Relaxed surfaces of PbCdPd2 (Fm-3m)

Miller indices refer to the conventional cell with roughly a = 6.6 Å. A slab's termination, or an adsorbate's site, needn't be the most stable one. Unless it was free, the lattice is the bulk crystal's, which may come from another functional.

A (110) slab (7 Cd, 7 Pb and 14 Pd atoms), relaxed in r2SCAN+rVV10:
28
Lattice="4.6835 0 0 0 6.6234 0 0 0 28.4704" pbc="T T F"
Pb 0 0 6.951
Cd 0 3.312 7.177
Pd 2.342 1.603 7.378
Pd 2.342 5.02 7.378
Pd 0 1.574 9.511
Pb 2.342 3.312 9.542
Pd 0 5.049 9.511
Cd 2.342 0 9.599
Pb 0 0 11.903
Pd 2.342 1.668 11.904
Cd 0 3.312 11.852
Pd 2.342 4.955 11.904
Cd 2.342 0 14.235
Pd 0 1.681 14.235
Pb 2.342 3.312 14.235
Pd 0 4.942 14.235
Pb 0 0 16.568
Pd 2.342 1.668 16.567
Cd 0 3.312 16.619
Pd 2.342 4.955 16.567
Cd 2.342 0 18.872
Pb 2.342 3.312 18.928
Pd 0 1.574 18.959
Pd 0 5.049 18.959
Pd 2.342 1.603 21.093
Pd 2.342 5.02 21.093
Cd 0 3.312 21.293
Pb 0 0 21.52

A (331) slab (14 Cd, 14 Pb and 28 Pd atoms), relaxed in r2SCAN+rVV10 with the first 22 atoms held:
56
Lattice="9.3669 0 0 2.3417 10.2073 0 0 0 25.0566" pbc="T T F"
Pd 2.342 9.133 10.629
Pd 7.025 9.133 10.629
Pb 4.683 7.521 11.009
Pb 9.367 7.521 11.009
Pd 2.342 5.91 11.389
Pd 7.025 5.91 11.389
Cd 4.683 4.298 11.769
Cd 9.367 4.298 11.769
Pd 2.342 2.686 12.148
Pd 7.025 2.686 12.148
Pb 4.683 1.074 12.528
Pb 9.367 1.074 12.528
Pd 4.683 9.67 12.908
Pd 9.367 9.67 12.908
Cd 2.342 8.058 13.288
Cd 7.025 8.058 13.288
Pd 4.683 6.447 13.668
Pd 9.367 6.447 13.668
Pb 2.342 4.835 14.048
Pb 7.025 4.835 14.048
Pd 4.683 3.223 14.428
Pd 9.367 3.223 14.428
Cd 4.69 3.105 7.423
Pb 7.034 9.953 7.66
Pb 9.37 0.05 7.836
Pd 2.5 1.395 7.889
Pd 6.882 1.391 7.886
Pd 4.656 8.67 8.517
Pd 9.401 8.656 8.517
Cd 2.369 7.021 8.601
Cd 6.991 6.966 8.63
Pd 4.672 5.395 9.163
Pd 9.376 5.538 9.212
Pb 2.238 3.831 9.259
Pb 7.137 3.816 9.267
Pd 9.377 2.16 9.811
Pd 4.681 2.1 9.96
Cd 2.331 0.533 10.366
Cd 7.037 0.534 10.364
Cd 2.353 1.616 14.691
Cd 7.014 1.615 14.693
Pd 9.369 0.049 15.097
Pd 7.015 10.197 15.246
Pd 7.016 6.818 15.845
Pb 4.787 8.525 15.798
Pb 9.255 8.54 15.79
Pd 2.353 6.961 15.893
Cd 9.401 5.39 16.427
Pd 2.369 3.686 16.539
Pd 6.991 3.7 16.54
Cd 4.656 5.336 16.456
Pd 2.183 0.754 17.167
Pd 7.168 0.758 17.17
Pb 4.681 2.099 17.221
Pb 9.358 2.403 17.397
Cd 2.335 9.251 17.634

A (211) slab (8 Cd, 8 Pb and 16 Pd atoms), relaxed in r2SCAN+rVV10:
32
Lattice="4.6835 0 0 0 11.4721 0 0 0 23.884" pbc="T T F"
Pb 0 11.397 7.132
Cd 0 5.535 7.306
Pd 0 2.783 7.547
Pd 0 8.661 7.615
Pb 2.342 7.474 8.28
Cd 2.342 1.726 8.429
Pd 2.342 4.554 8.565
Pd 2.342 10.341 8.571
Pd 0 0.942 9.935
Pd 0 6.743 9.939
Pb 0 3.805 10.031
Cd 0 9.613 10.091
Pd 2.342 8.411 11.091
Pd 2.342 2.75 11.214
Cd 2.342 5.678 11.195
Pb 2.342 11.389 11.226
Cd 0 1.97 12.689
Pd 0 4.898 12.67
Pb 0 7.731 12.658
Pd 0 10.709 12.793
Cd 2.342 9.507 13.793
Pd 2.342 0.905 13.945
Pb 2.342 3.843 13.852
Pd 2.342 6.706 13.949
Pd 0 3.094 15.319
Pd 0 8.779 15.313
Cd 0 5.922 15.455
Pb 0 0.174 15.604
Pd 2.342 4.865 16.337
Pd 2.342 10.459 16.269
Cd 2.342 2.113 16.578
Pb 2.342 7.723 16.752

A (111) slab (8 Cd, 8 Pb and 16 Pd atoms), relaxed in r2SCAN+rVV10 with the first 14 atoms held:
32
Lattice="4.6835 0 0 0 8.112 0 0 0 29.7161" pbc="T T F"
Pb 0 2.704 11.99
Pb 2.342 6.76 11.99
Pd 2.342 1.352 12.946
Pd 0 5.408 12.946
Cd 0 0 13.902
Cd 2.342 4.056 13.902
Pd 0 2.704 14.858
Pd 2.342 6.76 14.858
Pb 2.342 1.352 15.814
Pb 0 5.408 15.814
Pd 0 0 16.77
Pd 2.342 4.056 16.77
Cd 0 2.704 17.726
Cd 2.342 6.76 17.726
Pd 0 5.383 7.655
Pb 2.342 3.995 8.025
Pb 0 8.108 8.051
Pd 0 2.723 9.146
Pd 2.342 6.686 9.124
Cd 2.342 1.313 9.939
Cd 0 5.417 10.244
Pd 0 0.074 10.961
Pd 2.342 3.959 10.996
Pd 2.342 1.299 18.666
Pd 0 5.473 18.658
Pb 2.342 4.068 19.512
Pb 0 0.013 19.852
Pd 0 2.775 20.581
Pd 2.342 6.73 20.602
Cd 2.342 1.387 21.552
Cd 0 5.431 21.67
Pd 2.342 4.071 22.1
